Relaxed surfaces of BeCdZn2Te4 (I-42m)

Miller indices refer to the conventional cell with roughly a = 6.1 Å, c = 12.1 Å. A slab's termination, or an adsorbate's site, needn't be the most stable one. Unless it was free, the lattice is the bulk crystal's, which may come from another functional.

A (102) slab with CO added as an adsorbate (4 Be, 1 C, 4 Cd, 1 O, 16 Te and 8 Zn atoms), relaxed in r2SCAN+rVV10 with the first 16 atoms held:
34
Lattice="6.1154 0 0 0 17.1005 0 0 0 21.0124" pbc="T T F"
Te 1.802 8.739 5.714
Te 1.407 4.476 5.781
Te 1.641 12.697 5.905
Te 1.335 16.971 5.95
Cd 2.729 2.176 6.564
Zn 2.758 6.514 6.599
Be 2.769 10.722 6.601
Zn 2.738 14.918 6.642
Cd 0.168 8.583 7.988
Zn 0.118 12.825 8.028
Zn 0.204 4.284 8.096
Be 0.143 17.073 8.061
Te 4.537 10.791 8.179
Te 4.828 15.057 8.159
Te 4.898 2.032 8.283
Te 4.611 6.325 8.39
Te 1.553 0.023 10.127
Te 1.837 4.332 10.225
Te 1.473 12.672 10.318
Zn 3.251 2.073 10.409
Be 3.193 6.397 10.447
Te 1.774 8.42 10.36
Zn 3.191 10.666 10.482
Cd 3.243 14.854 10.518
Cd 5.783 4.183 11.939
Zn 5.799 8.528 11.879
Zn 5.816 16.964 11.921
Be 6.068 12.719 12.206
Te 4.385 6.483 12.56
Te 4.689 10.739 12.617
Te 4.45 1.893 12.728
Te 4.833 14.755 12.814
C 1.041 12.646 13.555
O 1.718 12.611 14.459

A (102) slab with CO added as an adsorbate (4 Be, 1 C, 4 Cd, 1 O, 16 Te and 8 Zn atoms), relaxed in r2SCAN+rVV10 with the first 16 atoms held:
34
Lattice="6.1154 0 0 0 17.1005 0 0 0 21.0124" pbc="T T F"
Te 1.802 8.739 5.714
Te 1.407 4.476 5.781
Te 1.641 12.697 5.905
Te 1.335 16.971 5.95
Cd 2.729 2.176 6.564
Zn 2.758 6.514 6.599
Be 2.769 10.722 6.601
Zn 2.738 14.918 6.642
Cd 0.168 8.583 7.988
Zn 0.118 12.825 8.028
Zn 0.204 4.284 8.096
Be 0.143 17.073 8.061
Te 4.537 10.791 8.179
Te 4.828 15.057 8.159
Te 4.898 2.032 8.283
Te 4.611 6.325 8.39
Te 1.537 0.044 10.116
Te 1.844 4.324 10.236
Te 1.478 12.691 10.34
Zn 3.269 2.053 10.408
Be 3.195 6.393 10.449
Te 1.768 8.413 10.355
Zn 3.165 10.652 10.48
Cd 3.23 14.912 10.509
Zn 5.79 8.563 11.865
Be 5.819 12.754 11.915
Cd 5.787 4.207 11.954
Zn 6.047 16.986 12.152
Te 4.389 6.509 12.562
Te 4.689 10.78 12.604
Te 4.472 1.894 12.725
Te 4.842 14.74 12.787
C 1.246 17.006 13.855
O 1.704 16.9 14.877

A (102) slab (4 Be, 4 Cd, 16 Te and 8 Zn atoms), relaxed in r2SCAN+rVV10 with the first 16 atoms held:
32
Lattice="6.1154 0 0 0 17.1005 0 0 0 21.0124" pbc="T T F"
Te 1.802 8.739 5.714
Te 1.407 4.476 5.781
Te 1.641 12.697 5.905
Te 1.335 16.971 5.95
Cd 2.729 2.176 6.564
Zn 2.758 6.514 6.599
Be 2.769 10.722 6.601
Zn 2.738 14.918 6.642
Cd 0.168 8.583 7.988
Zn 0.118 12.825 8.028
Zn 0.204 4.284 8.096
Be 0.143 17.073 8.061
Te 4.537 10.791 8.179
Te 4.828 15.057 8.159
Te 4.898 2.032 8.283
Te 4.611 6.325 8.39
Te 1.554 0.039 10.122
Te 1.839 4.333 10.229
Te 1.48 12.674 10.329
Zn 3.26 2.081 10.416
Te 1.771 8.408 10.353
Be 3.198 6.393 10.451
Zn 3.175 10.64 10.483
Cd 3.225 14.881 10.522
Zn 5.795 8.547 11.869
Be 5.827 12.743 11.908
Zn 5.818 16.956 11.913
Cd 5.788 4.189 11.953
Te 4.392 6.495 12.561
Te 4.701 10.769 12.603
Te 4.462 1.889 12.731
Te 4.863 14.727 12.793
